Relaxed point defects in Y2BeS4 (Pnma)

Each is one defect in a periodic cell, named by the atoms that it adds and removes. Nearby atoms may have rearranged, and its site needn't be the most stable one. Unless it was free, the lattice is the bulk crystal's, which may come from another functional.

One S vacancy (Be8S31Y16, charge +2), relaxed in r2SCAN:
55
Lattice="0 7.8639 -6.0641 0 7.8639 6.0641 13.3284 0 0" pbc="T T T"
Y 13.324 7.868 -6.048
S 7.856 5.975 -4.51
S 11.122 8.112 -4.44
S 0.822 9.831 -4.408
Be 12.111 9.828 -3.6
Y 10.266 5.857 -3.088
Y 6.642 11.806 -2.939
Y 6.942 7.873 -2.829
Y 2.968 9.939 -2.839
Be 1.237 5.872 -2.484
S 12.57 5.905 -1.693
S 2.255 7.604 -1.671
S 2.028 12.042 -1.668
S 2.224 4.194 -1.592
S 5.4 9.75 -1.587
S 12.153 1.958 -1.491
S 12.115 9.855 -1.499
S 8.832 4.139 -1.444
S 5.867 5.907 -1.401
S 8.841 12.047 -1.397
S 8.979 7.517 -1.307
S 5.837 13.806 -1.305
Be 7.884 13.784 -0.554
Be 7.863 5.803 -0.538
Y 9.801 1.94 -0.086
Y 3.453 13.513 -0.105
Y 13.324 3.946 -0.006
Y 0.003 7.885 -0.031
Y 9.79 9.825 -0.027
Y 13.203 11.824 0.049
Y 3.549 5.918 0.063
Be 5.754 2.512 0.351
Be 5.427 9.764 0.551
S 7.433 9.805 1.321
S 7.406 1.937 1.38
S 4.424 3.594 1.438
S 4.452 11.494 1.388
S 1.203 5.934 1.485
S 4.444 8.103 1.46
S 1.271 13.764 1.476
S 11.125 3.662 1.591
S 7.804 5.829 1.55
S 11.153 8.096 1.605
S 0.794 9.853 1.638
S 11.087 11.497 1.661
Be 12.138 9.778 2.484
Y 10.203 5.874 2.944
Y 6.679 7.853 3.016
Y 6.676 11.814 2.954
Y 3.062 9.84 3.092
Be 1.115 6.005 3.563
S 12.491 5.941 4.41
S 2.231 7.6 4.5
S 5.464 9.856 4.512
S 8.859 7.6 4.62

One S vacancy (Be8S31Y16, charge -2), loosely relaxed in r2SCAN:
55
Lattice="0 7.8639 -6.0641 0 7.8639 6.0641 13.3284 0 0" pbc="T T T"
S 4.543 8.085 -4.651
S 7.891 5.941 -4.556
S 11.107 8.095 -4.416
S 0.803 9.835 -4.417
Be 12.111 9.83 -3.598
Y 10.192 5.828 -3.096
Y 6.864 8.086 -3.145
Y 6.865 11.577 -3.148
Y 6.629 3.992 -3.043
Y 3.218 9.836 -3.036
Be 1.204 5.917 -2.463
S 12.523 5.905 -1.666
S 2.181 4.191 -1.588
S 2.192 7.622 -1.608
S 2.195 12.044 -1.606
S 5.521 1.969 -1.497
S 5.45 9.834 -1.526
S 12.167 9.832 -1.507
S 11.989 1.97 -1.444
S 8.806 4.107 -1.424
S 5.876 6.016 -1.431
S 8.931 7.492 -1.398
S 8.928 12.17 -1.394
S 5.878 13.65 -1.432
Be 7.853 5.862 -0.594
Be 7.852 13.803 -0.595
Y 9.686 9.828 -0.27
Y 13.267 0.017 -0.003
Y 13.264 3.921 -0.002
Y 3.606 5.899 0.034
Y 13.325 7.863 0.027
Y 0 11.8 0.026
Y 3.61 13.774 0.033
Y 9.532 1.963 0.178
Be 5.466 9.833 0.568
Be 5.527 1.969 0.657
S 4.544 3.718 1.414
S 4.432 8.137 1.439
S 7.453 9.832 1.37
S 4.432 11.529 1.434
S 1.215 5.88 1.497
S 7.889 5.862 1.508
S 1.218 13.783 1.496
S 11.1 3.7 1.647
S 11.094 8.157 1.568
S 11.095 11.508 1.564
S 0.781 9.833 1.72
Be 12.06 9.833 2.487
Y 10.196 5.964 2.968
Y 6.629 7.811 3.021
Y 3.132 9.835 3.159
Be 1.203 5.884 3.602
S 12.523 5.892 4.401
S 2.18 7.61 4.471
S 8.807 7.692 4.638

One S vacancy (Be8S31Y16, charge +1, atomic moments summing to 0.4 μB), relaxed in r2SCAN:
55
Lattice="0 7.8639 -6.0641 0 7.8639 6.0641 13.3284 0 0" pbc="T T T"
Y -0.001 7.863 -6.058
S 7.839 5.926 -4.527
S 11.125 8.119 -4.457
S 0.821 9.829 -4.405
Be 12.122 9.824 -3.605
Y 10.219 5.889 -3.096
Y 6.699 7.852 -2.976
Y 6.66 11.807 -2.967
Y 3.076 9.844 -2.931
Be 1.212 5.878 -2.469
S 12.536 5.897 -1.677
S 2.21 4.189 -1.593
S 2.221 7.598 -1.642
S 2.167 12.032 -1.619
S 12.142 1.962 -1.503
S 5.435 9.8 -1.542
S 12.121 9.836 -1.504
S 8.844 4.177 -1.429
S 5.844 5.884 -1.376
S 8.852 7.594 -1.416
S 8.859 12.057 -1.41
S 5.847 13.794 -1.328
Be 7.851 5.868 -0.563
Be 7.877 13.775 -0.562
Y 9.796 1.956 -0.086
Y 9.775 9.818 -0.062
Y 13.327 3.938 0
Y 0 7.87 -0.017
Y 13.282 11.8 0.011
Y 3.507 13.639 0.011
Y 3.539 5.92 0.068
Be 5.661 2.334 0.447
Be 5.446 9.8 0.572
S 7.442 1.955 1.384
S 4.452 3.647 1.438
S 7.451 9.821 1.357
S 4.458 11.511 1.423
S 1.202 5.913 1.5
S 7.837 5.866 1.537
S 4.454 8.115 1.452
S 1.227 13.758 1.494
S 11.128 3.665 1.596
S 11.133 8.11 1.595
S 11.108 11.525 1.616
S 0.796 9.835 1.651
Be 12.124 9.81 2.463
Y 10.217 5.885 2.951
Y 6.678 7.853 3.021
Y 6.666 11.8 3.004
Y 3.076 9.832 3.102
Be 1.186 5.927 3.594
S 12.525 5.91 4.397
S 2.23 7.596 4.495
S 5.455 9.822 4.537
S 8.867 7.603 4.627

One S vacancy (Be8S31Y16, charge -1, atomic moments summing to 0.5 μB), loosely relaxed in r2SCAN:
55
Lattice="0 7.8639 -6.0641 0 7.8639 6.0641 13.3284 0 0" pbc="T T T"
S 4.53 8.106 -4.652
S 7.89 5.932 -4.557
S 11.09 8.117 -4.432
S 0.791 9.834 -4.41
Be 12.108 9.83 -3.596
Y 10.203 5.854 -3.094
Y 6.812 8.032 -3.141
Y 6.812 11.633 -3.143
Y 6.635 3.985 -3.044
Y 3.172 9.836 -3.021
Be 1.203 5.913 -2.462
S 12.523 5.91 -1.659
S 2.181 4.191 -1.585
S 2.199 7.615 -1.608
S 2.202 12.051 -1.606
S 5.533 1.969 -1.501
S 12 1.968 -1.452
S 5.457 9.834 -1.54
S 12.149 9.832 -1.501
S 8.819 4.144 -1.422
S 5.87 6.007 -1.434
S 8.912 7.546 -1.413
S 8.909 12.116 -1.41
S 5.871 13.659 -1.435
Be 7.849 5.889 -0.594
Be 7.847 13.774 -0.594
Y 9.732 9.828 -0.16
Y 13.278 0.014 -0.002
Y 13.277 3.922 -0.002
Y 3.598 5.899 0.045
Y 0.011 7.874 0.02
Y 0.013 11.79 0.02
Y 3.601 13.774 0.045
Y 9.582 1.964 0.084
Be 5.539 1.969 0.637
Be 5.46 9.833 0.56
S 4.532 3.696 1.412
S 4.44 8.137 1.437
S 7.454 9.832 1.371
S 4.44 11.528 1.434
S 1.204 5.886 1.496
S 7.888 5.871 1.507
S 1.206 13.779 1.497
S 11.086 3.68 1.63
S 11.112 8.142 1.589
S 11.112 11.522 1.586
S 0.791 9.833 1.716
Be 12.083 9.832 2.489
Y 10.204 5.938 2.97
Y 6.637 7.818 3.02
Y 3.133 9.835 3.155
Be 1.203 5.889 3.602
S 12.523 5.887 4.407
S 2.179 7.61 4.475
S 8.821 7.655 4.641

One S vacancy (Be8S31Y16, charge -3, atomic moments summing to 0.6 μB), relaxed in r2SCAN:
55
Lattice="0 7.8639 -6.0641 0 7.8639 6.0641 13.3284 0 0" pbc="T T T"
S 4.545 8.079 -4.656
S 7.885 5.937 -4.564
S 11.111 8.093 -4.416
S 0.813 9.834 -4.416
Be 12.121 9.829 -3.607
Y 10.168 5.822 -3.096
Y 6.857 8.108 -3.147
Y 6.858 11.556 -3.149
Y 6.616 3.982 -3.048
Y 3.251 9.834 -3.032
Be 1.196 5.914 -2.461
S 12.518 5.915 -1.66
S 2.17 4.185 -1.591
S 2.195 7.615 -1.615
S 2.198 12.05 -1.613
S 5.538 1.969 -1.473
S 5.447 9.834 -1.499
S 12.168 9.832 -1.513
S 11.977 1.97 -1.447
S 8.798 4.109 -1.416
S 5.873 6.022 -1.437
S 8.929 7.498 -1.401
S 8.927 12.165 -1.398
S 5.875 13.644 -1.435
Be 7.848 5.865 -0.601
Be 7.848 13.801 -0.6
Y 9.694 9.828 -0.277
Y 13.266 0.028 -0.009
Y 13.264 3.91 -0.007
Y 3.616 5.891 0.027
Y 0.015 7.882 0.025
Y 0.017 11.781 0.023
Y 3.618 13.781 0.025
Y 9.512 1.963 0.185
Be 5.459 9.833 0.596
Be 5.559 1.969 0.69
S 4.546 3.722 1.408
S 4.416 8.125 1.431
S 7.464 9.832 1.369
S 4.416 11.541 1.428
S 1.206 5.882 1.495
S 7.882 5.868 1.499
S 1.207 13.78 1.495
S 11.106 3.702 1.646
S 11.099 8.156 1.566
S 11.1 11.51 1.562
S 0.789 9.834 1.738
Be 12.067 9.834 2.484
Y 10.17 5.97 2.964
Y 6.616 7.82 3.016
Y 3.189 9.836 3.161
Be 1.195 5.887 3.604
S 12.517 5.884 4.405
S 2.169 7.615 4.469
S 8.801 7.689 4.644

One Y vacancy (Be8S32Y15, charge -3), loosely relaxed in r2SCAN:
55
Lattice="0 7.8639 -6.0641 0 7.8639 6.0641 13.3284 0 0" pbc="T T T"
Y 0.028 7.919 -5.974
S 4.519 8.079 -4.72
S 1.156 5.88 -4.524
S 11.086 8.122 -4.469
S 0.782 9.83 -4.353
Be 12.154 9.83 -3.638
Y 10.217 5.882 -3.113
Y 6.554 7.909 -3.062
Y 6.554 11.754 -3.059
Y 6.64 3.952 -3.024
Be 1.194 5.885 -2.399
S 2.159 4.115 -1.59
S 12.481 5.843 -1.618
S 2.199 7.516 -1.601
S 2.201 12.152 -1.606
S 12.115 1.965 -1.512
S 8.873 7.585 -1.456
S 5.685 9.834 -1.475
S 12.105 9.829 -1.52
S 8.872 12.078 -1.458
S 8.847 4.192 -1.437
S 5.859 5.92 -1.389
S 5.86 13.742 -1.387
Be 7.851 5.916 -0.579
Be 7.852 13.743 -0.578
Y 9.761 1.965 -0.082
Y 0.08 7.856 -0.087
Y 9.763 9.829 -0.113
Y 0.082 11.807 -0.088
Y 0.027 3.882 0.091
Y 3.515 5.867 0.076
Y 3.516 13.799 0.078
Be 5.408 1.972 0.591
Be 5.556 9.834 0.554
S 4.523 3.729 1.348
S 7.484 1.971 1.351
S 4.494 8.126 1.41
S 4.497 11.539 1.413
S 1.156 5.926 1.539
S 7.871 5.912 1.522
S 7.541 9.834 1.469
S 7.872 13.747 1.522
S 11.083 3.675 1.6
S 11.14 8.127 1.564
S 0.8 9.83 1.631
S 11.138 11.535 1.568
Be 12.122 9.83 2.438
Y 10.216 5.912 2.951
Y 6.639 7.849 3.04
Y 3.118 9.834 3.071
Be 1.194 5.918 3.665
S 12.481 5.959 4.445
S 2.158 7.686 4.478
S 5.465 9.836 4.513
S 8.85 7.606 4.631

One Y vacancy (Be8S32Y15, charge -2, atomic moments summing to 0.7 μB), loosely relaxed in r2SCAN:
55
Lattice="0 7.8639 -6.0641 0 7.8639 6.0641 13.3284 0 0" pbc="T T T"
Y 0.012 7.912 -5.974
S 4.508 8.085 -4.681
S 7.865 5.891 -4.536
S 11.081 8.12 -4.465
S 0.784 9.83 -4.352
Be 12.151 9.829 -3.641
Y 10.228 5.877 -3.117
Y 6.641 3.952 -3.032
Y 6.616 7.897 -3.028
Y 6.614 11.769 -3.025
Be 1.197 5.869 -2.407
S 2.167 4.122 -1.582
S 12.491 5.844 -1.635
S 2.205 7.521 -1.63
S 2.208 12.146 -1.633
S 12.123 1.966 -1.515
S 5.695 9.834 -1.481
S 12.1 9.829 -1.521
S 8.844 4.184 -1.445
S 5.857 5.906 -1.369
S 8.881 7.574 -1.439
S 8.879 12.088 -1.443
S 5.857 13.757 -1.365
Be 7.859 5.898 -0.573
Be 7.86 13.762 -0.573
Y 9.773 1.965 -0.089
Y 0.055 7.856 -0.092
Y 9.766 9.829 -0.105
Y 0.056 11.807 -0.094
Y 3.506 5.894 0.05
Y 0.013 3.888 0.092
Y 3.504 13.772 0.053
Be 5.41 1.974 0.603
Be 5.515 9.833 0.564
S 7.468 1.972 1.357
S 4.512 3.726 1.388
S 4.481 8.127 1.407
S 7.511 9.833 1.443
S 4.484 11.538 1.411
S 1.173 5.936 1.522
S 7.863 5.902 1.528
S 1.171 13.733 1.523
S 11.078 3.677 1.602
S 11.141 8.13 1.56
S 0.797 9.831 1.614
S 11.14 11.533 1.564
Be 12.128 9.83 2.437
Y 10.226 5.917 2.946
Y 6.64 7.848 3.033
Y 3.1 9.833 3.07
Be 1.198 5.933 3.656
S 12.492 5.959 4.428
S 2.165 7.679 4.486
S 5.457 9.836 4.532
S 8.847 7.615 4.622

One Be vacancy (Be7S32Y16, charge -2), loosely relaxed in r2SCAN:
55
Lattice="0 7.8639 -6.0641 0 7.8639 6.0641 13.3284 0 0" pbc="T T T"
S 4.358 7.895 -4.467
S 11.178 8.101 -4.475
S 7.759 9.833 -4.451
S 0.816 9.827 -4.43
Be 12.145 9.827 -3.62
Y 10.192 5.895 -3.109
Y 6.636 7.878 -3.118
Y 3.18 9.833 -3.048
Be 1.191 5.936 -2.461
S 12.502 5.893 -1.657
S 2.196 4.212 -1.634
S 2.139 7.64 -1.579
S 5.473 9.833 -1.553
S 2.146 12.023 -1.58
S 12.144 1.963 -1.509
S 12.118 9.827 -1.519
S 8.865 4.174 -1.443
S 5.879 5.905 -1.373
S 8.863 7.577 -1.434
S 8.861 12.082 -1.436
S 5.878 13.755 -1.369
Be 7.864 5.883 -0.575
Be 7.863 13.773 -0.574
Y 9.744 9.828 -0.121
Y 9.755 1.964 -0.032
Y 0.02 3.932 -0.019
Y 13.313 7.865 0.004
Y 13.316 11.792 0.001
Y 3.562 5.892 0.071
Y 3.562 13.771 0.071
Be 5.462 9.833 0.538
S 7.469 9.831 1.344
S 4.456 8.13 1.383
S 4.458 11.533 1.386
S 1.154 5.909 1.5
S 7.872 5.925 1.522
S 7.872 13.733 1.522
S 1.155 13.756 1.499
S 11.176 3.691 1.594
S 4.359 3.901 1.599
S 11.106 8.135 1.594
S 11.106 11.525 1.594
S 0.805 9.828 1.667
Be 12.123 9.828 2.453
Y 6.633 3.923 2.946
Y 10.192 5.896 2.955
Y 6.615 7.905 3.059
Y 3.199 9.832 3.122
Y 6.616 11.756 3.056
Be 1.194 5.863 3.604
S 12.503 5.903 4.406
S 2.193 7.586 4.436
S 5.473 9.835 4.487
S 8.866 7.619 4.627
Y 0.018 7.863 6.044

One Be vacancy (Be7S32Y16, charge -1, atomic moments summing to 0.6 μB), loosely relaxed in r2SCAN:
55
Lattice="0 7.8639 -6.0641 0 7.8639 6.0641 13.3284 0 0" pbc="T T T"
S 7.866 5.884 -4.532
S 11.159 8.107 -4.474
S 7.666 9.836 -4.514
S 4.358 7.895 -4.435
S 0.816 9.827 -4.423
Be 12.136 9.827 -3.624
Y 10.203 5.894 -3.113
Y 6.676 7.877 -3.058
Y 3.138 9.824 -2.994
Be 1.187 5.9 -2.479
S 12.513 5.895 -1.67
S 2.2 4.206 -1.621
S 2.154 7.619 -1.627
S 2.169 12.043 -1.634
S 12.14 1.963 -1.512
S 5.462 9.833 -1.542
S 12.122 9.826 -1.522
S 8.865 4.175 -1.448
S 5.873 5.891 -1.358
S 8.872 7.573 -1.417
S 8.873 12.085 -1.418
S 5.872 13.767 -1.358
Be 7.872 5.872 -0.564
Be 7.872 13.784 -0.564
Y 9.759 1.964 -0.054
Y 9.756 9.827 -0.104
Y 0.002 3.929 -0.021
Y 3.554 5.929 0.043
Y 13.304 7.867 -0.008
Y 13.31 11.789 -0.011
Y 3.554 13.744 0.051
Be 5.457 9.833 0.549
S 7.473 9.832 1.333
S 4.452 8.128 1.383
S 4.455 11.536 1.387
S 1.168 5.916 1.482
S 7.866 5.907 1.533
S 1.164 13.747 1.482
S 11.157 3.686 1.595
S 4.36 3.901 1.628
S 11.121 8.134 1.593
S 0.814 9.827 1.638
S 11.121 11.526 1.594
Be 12.142 9.828 2.451
Y 6.681 3.921 3.011
Y 10.204 5.898 2.952
Y 6.619 11.747 3.049
Y 6.618 7.916 3.053
Y 3.188 9.832 3.118
Be 1.192 5.899 3.585
S 12.517 5.9 4.393
S 2.196 7.593 4.447
S 5.46 9.837 4.523
S 8.866 7.62 4.621
Y 0 7.865 6.042

One interstitial S atom (Be8S33Y16, charge -2), loosely relaxed in r2SCAN:
57
Lattice="0 7.8639 -6.0641 0 7.8639 6.0641 13.3284 0 0" pbc="T T T"
S 4.463 8.127 -4.683
S 7.975 5.896 -4.471
S 11.191 7.932 -4.446
S 0.783 9.855 -4.411
Be 12.138 9.612 -3.528
Y 6.658 7.841 -3.07
Y 3.094 9.806 -2.993
Y 6.703 11.776 -3.001
Be 1.551 5.9 -2.591
Y 10.369 5.895 -2.632
S 12.962 5.896 -2.004
S 2.279 4.157 -1.56
S 2.277 7.641 -1.561
S 2.22 12.049 -1.643
S 5.464 9.826 -1.545
S 8.922 12.078 -1.46
S 12.137 2.032 -1.425
S 8.719 4.092 -1.371
S 5.811 5.896 -1.42
S 8.722 7.7 -1.369
S 12.14 9.762 -1.425
S 5.959 13.76 -1.339
Be 7.785 5.896 -0.555
Be 7.991 13.761 -0.527
Y 0.039 0.01 0.003
Y 9.804 1.86 0.008
Y 9.803 9.931 0.003
Y 0.038 11.788 0.004
Y 3.617 13.766 -0.04
Y 13.069 4.09 0.053
Y 3.534 5.901 0.076
S 11.058 5.901 0.137
Y 13.068 7.707 0.05
Be 5.461 1.985 0.555
Be 5.46 9.816 0.554
S 7.458 1.955 1.37
S 4.495 8.119 1.447
S 7.458 9.842 1.368
S 4.466 11.537 1.384
S 1.39 13.765 1.378
S 4.501 3.681 1.451
S 1.231 5.903 1.516
S 7.763 5.895 1.535
S 11.187 11.726 1.622
S 0.784 9.805 1.653
S 11.048 3.358 1.844
S 11.05 8.437 1.842
Be 12.139 10.046 2.537
Y 10.293 5.899 2.726
Y 6.659 11.818 2.993
Y 6.701 7.884 3.062
Y 3.096 9.863 3.072
Be 1.189 5.901 3.595
S 12.536 5.901 4.394
S 2.218 7.615 4.424
S 5.465 9.84 4.52
S 8.923 7.581 4.607

One interstitial S atom (Be8S33Y16, charge -1, atomic moments summing to 0.7 μB), loosely relaxed in r2SCAN:
57
Lattice="0 7.8639 -6.0641 0 7.8639 6.0641 13.3284 0 0" pbc="T T T"
Y 0.026 7.865 -6.052
S 4.447 8.136 -4.66
S 7.934 5.895 -4.486
S 11.162 7.986 -4.457
S 0.785 9.844 -4.402
Be 12.135 9.654 -3.534
Y 6.645 7.844 -3.058
Y 3.099 9.832 -2.972
Y 6.71 11.79 -3.003
Y 10.246 5.893 -2.813
Be 1.577 5.902 -2.504
S 12.843 5.9 -2.039
S 2.21 12.058 -1.617
S 2.271 4.16 -1.533
S 2.272 7.64 -1.531
S 5.466 9.834 -1.535
S 8.934 12.089 -1.461
S 12.137 2.022 -1.434
S 8.725 4.106 -1.389
S 5.807 5.897 -1.397
S 8.732 7.685 -1.385
S 12.139 9.771 -1.434
S 5.936 13.761 -1.337
Be 7.792 5.895 -0.565
Be 7.968 13.762 -0.539
S 11.24 5.895 -0.109
Y 9.778 1.893 -0.01
Y 13.174 4.039 0.045
Y 13.175 7.76 0.044
Y 9.777 9.9 -0.016
Y 0.027 11.793 0.013
Y 3.604 13.767 0.004
Y 3.559 5.902 0.131
Be 5.462 1.982 0.565
Be 5.461 9.821 0.565
S 7.455 1.954 1.382
S 7.455 9.847 1.381
S 4.449 11.529 1.407
S 4.501 3.678 1.465
S 1.227 5.9 1.522
S 7.835 5.896 1.528
S 4.497 8.122 1.461
S 1.334 13.764 1.472
S 11.159 11.67 1.61
S 0.786 9.815 1.665
S 11.077 3.426 1.8
S 11.077 8.367 1.794
Be 12.134 10 2.529
Y 10.309 5.898 2.768
Y 6.643 11.817 3.005
Y 6.71 7.873 3.062
Y 3.098 9.836 3.091
Be 1.185 5.901 3.61
S 12.527 5.899 4.411
S 2.206 7.607 4.451
S 5.464 9.834 4.529
S 8.936 7.572 4.608

One interstitial Y atom (Be8S32Y17, charge +3), loosely relaxed in r2SCAN:
57
Lattice="0 7.8639 -6.0641 0 7.8639 6.0641 13.3284 0 0" pbc="T T T"
Y 0.05 7.864 -6.041
S 4.435 8.13 -4.647
S 1.162 5.886 -4.532
S 11.129 8.191 -4.446
S 0.789 9.825 -4.343
Y 10.191 5.886 -3.453
Be 12.167 9.823 -3.542
Y 6.581 7.872 -3.072
Y 6.615 11.762 -3.039
Y 3.13 9.845 -2.941
Be 1.291 5.886 -2.48
S 2.232 4.2 -1.625
S 12.415 5.883 -1.621
S 2.231 7.57 -1.624
S 2.212 12.043 -1.587
S 12.111 1.947 -1.47
S 8.889 4.235 -1.474
S 8.884 7.531 -1.474
S 5.478 9.812 -1.528
S 12.113 9.818 -1.469
S 5.786 5.881 -1.408
S 5.79 13.748 -1.43
S 8.746 11.999 -1.328
Be 7.638 5.879 -0.603
Be 7.706 13.744 -0.549
Y 9.751 1.939 -0.054
Y 9.753 9.823 -0.052
Y 0.16 3.861 -0.006
Y 0.158 7.905 -0.005
Y 0.054 11.769 0.024
Y 3.548 5.887 0.134
Y 10.36 5.882 0.069
Y 3.545 13.752 0.098
Be 5.455 1.955 0.565
Be 5.455 9.813 0.566
S 7.471 1.964 1.377
S 4.459 3.658 1.417
S 4.459 8.11 1.42
S 7.471 9.799 1.378
S 4.438 11.502 1.416
S 1.185 5.884 1.508
S 7.977 5.88 1.526
S 7.753 13.745 1.523
S 11.142 3.81 1.599
S 11.144 7.953 1.599
S 11.13 11.441 1.616
S 0.791 9.806 1.721
Be 12.17 9.812 2.523
Y 6.619 7.867 3.027
Y 6.584 11.756 2.99
Y 3.132 9.793 3.125
Y 10.203 5.874 3.426
Be 1.254 5.885 3.613
S 12.575 5.884 4.471
S 2.208 7.591 4.476
S 5.482 9.82 4.536
S 8.755 7.621 4.736

One interstitial Y atom (Be8S32Y17, charge +2, atomic moments summing to 0.7 μB), loosely relaxed in r2SCAN:
57
Lattice="0 7.8639 -6.0641 0 7.8639 6.0641 13.3284 0 0" pbc="T T T"
Y 0.031 7.85 -6.043
S 4.439 8.132 -4.649
S 1.176 5.885 -4.527
S 11.129 8.162 -4.443
S 0.801 9.813 -4.358
Be 12.166 9.803 -3.566
Y 10.189 5.883 -3.311
Y 6.602 7.864 -3.08
Y 6.631 11.768 -3.029
Y 3.13 9.844 -2.941
Be 1.289 5.884 -2.46
S 2.236 4.191 -1.613
S 12.453 5.882 -1.622
S 2.234 7.577 -1.616
S 2.211 12.042 -1.583
S 12.12 1.948 -1.484
S 5.476 9.806 -1.529
S 12.122 9.818 -1.484
S 8.837 4.208 -1.444
S 5.763 5.883 -1.43
S 8.84 7.558 -1.446
S 5.797 13.748 -1.417
S 8.761 12.003 -1.344
Be 7.616 5.882 -0.595
Be 7.74 13.746 -0.554
Y 9.767 1.928 -0.053
Y 9.769 9.832 -0.052
Y 0.131 3.871 -0.004
Y 0.13 7.895 -0.004
Y 0.033 11.78 0.023
Y 3.543 5.887 0.135
Y 10.349 5.884 0.079
Y 3.546 13.752 0.097
Be 5.46 1.959 0.564
Be 5.459 9.808 0.565
S 7.472 1.967 1.376
S 4.463 3.66 1.423
S 4.461 8.108 1.426
S 7.472 9.797 1.375
S 4.441 11.5 1.413
S 1.186 5.883 1.513
S 7.924 5.882 1.518
S 7.789 13.747 1.519
S 11.145 3.765 1.597
S 11.147 7.999 1.598
S 11.129 11.469 1.62
S 0.802 9.818 1.707
Be 12.166 9.828 2.497
Y 6.632 7.862 3.035
Y 6.603 11.765 2.983
Y 3.131 9.795 3.123
Y 10.206 5.876 3.323
Be 1.243 5.884 3.619
S 12.571 5.882 4.455
S 2.208 7.591 4.478
S 5.479 9.825 4.535
S 8.766 7.623 4.718

One interstitial Be atom (Be9S32Y16, charge +2), loosely relaxed in r2SCAN:
57
Lattice="0 7.8639 -6.0641 0 7.8639 6.0641 13.3284 0 0" pbc="T T T"
Y 0.096 7.882 -6.042
S 4.543 8.194 -4.669
S 7.884 5.88 -4.517
S 11.134 8.058 -4.5
S 0.68 9.918 -4.358
Be 12.016 9.759 -3.587
Y 10.241 5.87 -3.097
Y 6.704 7.891 -3.069
Y 3.068 9.838 -2.989
Y 6.524 11.791 -2.885
Be 1.196 5.91 -2.466
S 12.509 5.918 -1.677
S 2.167 4.194 -1.592
S 2.181 7.616 -1.624
S 2.206 12.066 -1.601
S 5.433 9.775 -1.529
S 12.055 9.854 -1.52
S 8.83 12.024 -1.458
S 5.842 5.946 -1.417
S 8.876 7.589 -1.441
S 8.828 4.114 -1.314
S 5.841 13.778 -1.324
Be 7.794 5.988 -0.631
Be 7.842 13.674 -0.552
Y 9.897 1.658 -0.278
Y 13.294 3.974 -0.032
Y 13.306 7.88 -0.026
Y 9.749 9.83 -0.042
Y 13.314 11.807 -0.017
Y 3.509 5.915 0.06
Y 3.543 13.772 0.101
Be 5.467 2.067 0.54
Be 5.437 9.81 0.577
Be 8.734 4.002 0.827
S 7.6 2.183 1.313
S 4.466 3.711 1.439
S 4.427 8.115 1.429
S 7.438 9.794 1.398
S 4.445 11.524 1.416
S 10.842 3.665 1.48
S 7.9 5.78 1.485
S 1.153 5.912 1.49
S 1.202 13.764 1.505
S 11.111 8.11 1.602
S 0.792 9.835 1.619
S 11.11 11.523 1.619
Be 12.133 9.814 2.428
Y 10.297 5.907 3.025
Y 6.551 7.871 3.047
Y 6.594 11.806 2.994
Y 3.061 9.85 3.098
Be 1.227 5.904 3.593
S 12.55 5.939 4.421
S 2.234 7.604 4.46
S 12.215 9.805 4.531
S 5.458 9.86 4.52
S 8.783 7.503 4.57

One interstitial Be atom (Be9S32Y16, charge +1, atomic moments summing to 0.6 μB), relaxed in r2SCAN:
57
Lattice="0 7.8639 -6.0641 0 7.8639 6.0641 13.3284 0 0" pbc="T T T"
Y 0.068 7.877 -6.045
S 4.521 8.18 -4.669
S 7.856 5.888 -4.53
S 11.134 8.067 -4.494
S 0.685 9.907 -4.355
Be 12.02 9.765 -3.588
Y 10.217 5.875 -3.109
Y 6.711 7.926 -3.093
Y 3.071 9.832 -2.985
Y 6.537 11.755 -2.913
Be 1.187 5.9 -2.46
S 12.493 5.911 -1.675
S 2.154 4.192 -1.581
S 2.167 7.614 -1.621
S 2.208 12.06 -1.602
S 5.424 9.773 -1.516
S 12.056 9.849 -1.514
S 5.84 5.964 -1.427
S 8.871 7.605 -1.449
S 8.822 12.026 -1.445
S 8.83 4.143 -1.342
S 5.829 13.761 -1.35
Be 7.793 5.991 -0.642
Be 7.828 13.689 -0.563
Y 9.918 1.734 -0.277
Y 13.243 3.959 -0.008
Y 13.295 7.869 -0.023
Y 9.748 9.836 -0.041
Y 13.324 11.803 -0.017
Y 3.504 5.911 0.053
Y 3.549 13.764 0.097
Be 5.458 2.053 0.55
Be 5.433 9.808 0.587
Be 8.753 3.959 0.834
S 7.591 2.183 1.322
S 4.452 3.703 1.429
S 4.431 8.112 1.44
S 7.44 9.8 1.4
S 4.45 11.523 1.434
S 10.861 3.696 1.508
S 7.908 5.773 1.471
S 1.168 5.917 1.491
S 1.206 13.761 1.508
S 11.114 8.121 1.609
S 0.812 9.825 1.598
S 11.123 11.524 1.615
Be 12.16 9.814 2.422
Y 10.282 5.915 3.034
Y 6.577 7.856 3.045
Y 6.618 11.813 3.014
Y 3.066 9.847 3.113
Be 1.229 5.901 3.59
S 12.554 5.922 4.414
S 2.229 7.596 4.468
S 5.46 9.847 4.522
S 12.275 9.806 4.512
S 8.774 7.518 4.587
